Relaxed crystal structures

Ba2Ta15O32 (R-3), relaxed in r2SCANh:
{"group": "R-3", "cell": {"a": 7.79, "c": 35.51}, "sites": [["Ba", "6c", 0, 0, 0.1396], ["Ta", "18f", 0.023, 0.214, 0.0323], ["Ta", "18f", 0.474, 0.4046, 0.0989], ["Ta", "6c", "1/3", "2/3", 0.0277], ["Ta", "3b", 0, 0, 0.5], ["O", "18f", 0.2602, 0.4289, 0], ["O", "18f", 0.2354, 0.206, 0.0688], ["O", "18f", 0.0969, 0.4899, 0.0625], ["O", "6c", "2/3", "1/3", 0.071], ["O", "18f", 0.4334, 0.1589, 0.1261], ["O", "18f", 0.3236, 0.4526, 0.135]]}

Ba7Ta8O24 (P-3m1), relaxed in r2SCAN:
{"group": "P-3m1", "cell": {"a": 5.846, "c": 18.616}, "sites": [["Ba", "2d", "1/3", "2/3", 0.1291], ["Ba", "2d", "2/3", "1/3", 0.2466], ["Ba", "2d", "1/3", "2/3", 0.3613], ["Ba", "1b", 0, 0, 0.5], ["Ta", "2d", "2/3", "1/3", 0.0563], ["Ta", "2c", 0, 0, 0.1754], ["Ta", "2c", 0, 0, 0.3158], ["Ta", "2d", "2/3", "1/3", 0.4394], ["O", "3e", 0.5, 0, 0], ["O", "6i", 0.8283, 0.1717, 0.1234], ["O", "6i", 0.16, 0.84, 0.2481], ["O", "6i", 0.8313, 0.1687, 0.3765], ["O", "3f", 0.5, 0, 0.5]]}

Ba7Ta8O24 (I4/mmm), relaxed in r2SCAN:
{"group": "I4/mmm", "cell": {"a": 8.134, "c": 16.289}, "sites": [["Ba", "2b", 0, 0, 0.5], ["Ba", "4c", 0, 0.5, 0], ["Ba", "4e", 0, 0, 0.2482], ["Ba", "4d", 0, 0.5, 0.25], ["Ta", "16m", 0.2473, 0.2473, 0.1235], ["O", "8h", 0.2536, 0.2536, 0], ["O", "8f", 0.25, 0.25, 0.25], ["O", "16n", 0, 0.2535, 0.1265], ["O", "16n", 0, 0.2501, 0.3751]]}
